Relaxed crystal structures

ZnGaGeN3 (C2221), relaxed in HSE06:
{"group": "C222_1", "cell": {"a": 13.238, "b": 4.571, "c": 4.496}, "sites": [["Zn", "4a", 0.4163, 0, 0], ["Ga", "4a", 0.7515, 0, 0], ["Ge", "4a", 0.0825, 0, 0], ["N", "4b", 0, 0.2211, 0.25], ["N", "8c", 0.1667, 0.2359, 0.7714]]}

ZnGaGeN3 (P21), relaxed in HSE06:
{"group": "P2_1", "cell": {"a": 6.41, "b": 5.182, "c": 8.342, "beta": 100.37}, "sites": [["Zn", "2a", 0.6385, -0.0013, 0.0569], ["Zn", "2a", 0.1966, 0.5, 0.2766], ["Ge", "2a", 0.1362, 0.0007, 0.0509], ["Ge", "2a", 0.7005, 0.5012, 0.281], ["Ga", "2a", 0.4731, 0.0003, 0.389], ["Ga", "2a", 0.9742, 0.0008, 0.3864], ["N", "2a", 0.1208, 0.3589, 0.0454], ["N", "2a", 0.6544, 0.3941, 0.0639], ["N", "2a", 0.6994, 0.86, 0.2907], ["N", "2a", 0.1978, 0.8958, 0.2674], ["N", "2a", 0.4897, 0.3765, 0.3866], ["N", "2a", 0.958, 0.3765, 0.3913]]}

ZnAlSiN3 (P21), relaxed in HSE06:
{"group": "P2_1", "cell": {"a": 6.243, "b": 5.011, "c": 8.04, "beta": 100.08}, "sites": [["Zn", "2a", 0.6389, -0.002, 0.0573], ["Zn", "2a", 0.1969, 0.4984, 0.2756], ["Si", "2a", 0.1348, 0.0001, 0.0487], ["Si", "2a", 0.703, 0.5003, 0.2832], ["Al", "2a", 0.4739, -0.0024, 0.3884], ["Al", "2a", 0.9752, -0.0019, 0.3852], ["N", "2a", 0.1078, 0.3466, 0.0392], ["N", "2a", 0.6649, 0.4063, 0.0691], ["N", "2a", 0.7026, 0.8481, 0.298], ["N", "2a", 0.1995, 0.9086, 0.2614], ["N", "2a", 0.5004, 0.3745, 0.3859], ["N", "2a", 0.9477, 0.374, 0.3921]]}

ZnGaGeN3 (Cc), relaxed in HSE06:
{"group": "Cc", "cell": {"a": 9.571, "b": 5.534, "c": 5.161, "beta": 90.05}, "sites": [["Zn", "4a", 0, 0.3368, 0], ["Ga", "4a", 0.3342, 0.3352, 0.0008], ["Ge", "4a", 0.6666, 0.334, -0.0045], ["N", "4a", 0.0051, 0.3121, 0.3926], ["N", "4a", 0.3207, 0.3347, 0.3771], ["N", "4a", 0.6756, 0.3512, 0.3605]]}

ZnGaGeN3 (P2), no spin, relaxed in HSE06:
{"group": "P2", "cell": {"a": 4.546, "b": 13.35, "c": 4.505, "beta": 90}, "sites": [["Zn", "1a", 0, 0, 0], ["Ga", "1d", 0.5, -0.0024, 0.5], ["Zn", "1c", 0.5, 0.1613, 0], ["Ge", "1b", 0, 0.1611, 0.5], ["Ga", "1a", 0, 0.324, 0], ["Zn", "1d", 0.5, 0.3234, 0.5], ["Ge", "1c", 0.5, 0.4947, 0], ["Ga", "1b", 0, 0.4915, 0.5], ["Zn", "1a", 0, 0.6597, 0], ["Ge", "1d", 0.5, 0.662, 0.5], ["Ge", "1c", 0.5, 0.8276, 0], ["Ga", "1b", 0, 0.831, 0.5], ["N", "2e", 0.2422, 0.0781, 0.2756], ["N", "2e", 0.2253, 0.2443, 0.7409], ["N", "2e", 0.248, 0.4205, 0.2278], ["N", "2e", 0.2716, 0.5784, 0.739], ["N", "2e", 0.267, 0.7436, 0.2566], ["N", "2e", 0.2642, 0.9023, 0.756]]}

ZnGaGeN3 (P21), relaxed in HSE06:
{"group": "P2_1", "cell": {"a": 6.41, "b": 5.183, "c": 16.412, "beta": 90.37}, "sites": [["Zn", "2a", 0.6247, -0.0021, 0.0274], ["Zn", "2a", 0.1262, 0.4981, 0.1377], ["Zn", "2a", 0.877, -0.0015, 0.1935], ["Zn", "2a", 0.3723, 0.5, 0.3033], ["Ge", "2a", 0.1262, -0.0012, 0.026], ["Ge", "2a", 0.6283, 0.4997, 0.1406], ["Ge", "2a", 0.3794, -0.0005, 0.1921], ["Ge", "2a", 0.8697, 0.5022, 0.3071], ["Ga", "2a", 0.121, 0.0012, 0.3595], ["Ga", "2a", 0.6238, 0.0014, 0.3603], ["Ga", "2a", 0.1226, 0.503, 0.4721], ["Ga", "2a", 0.6261, 0.5024, 0.4725], ["N", "2a", 0.1091, 0.3567, 0.0216], ["N", "2a", 0.6423, 0.3919, 0.0329], ["N", "2a", 0.6108, 0.8575, 0.143], ["N", "2a", 0.1434, 0.8929, 0.1344], ["N", "2a", 0.3928, 0.3578, 0.1874], ["N", "2a", 0.8637, 0.3933, 0.1991], ["N", "2a", 0.8718, 0.861, 0.3098], ["N", "2a", 0.3704, 0.8965, 0.301], ["N", "2a", 0.108, 0.3778, 0.3596], ["N", "2a", 0.6366, 0.3776, 0.3614], ["N", "2a", 0.1258, 0.88, 0.4711], ["N", "2a", 0.6236, 0.8798, 0.4734]]}

ZnGaGeN3 (Pna21), relaxed in HSE06:
{"group": "Pna2_1", "cell": {"a": 16.411, "b": 6.411, "c": 5.183}, "sites": [["Zn", "4a", 0.0284, 0.6258, -0.001], ["Zn", "4a", 0.1383, 0.1325, 0.5002], ["Ge", "4a", 0.0255, 0.1237, 0.0009], ["Ge", "4a", 0.1404, 0.6352, 0.5014], ["Ga", "4a", 0.1935, 0.3828, 0.0006], ["Ga", "4a", 0.1942, 0.8845, 0.0009], ["N", "4a", 0.0229, 0.1102, 0.3591], ["N", "4a", 0.0318, 0.6394, 0.3945], ["N", "4a", 0.1454, 0.6333, 0.8602], ["N", "4a", 0.1337, 0.1347, 0.896], ["N", "4a", 0.1934, 0.3998, 0.3767], ["N", "4a", 0.1955, 0.867, 0.3766]]}
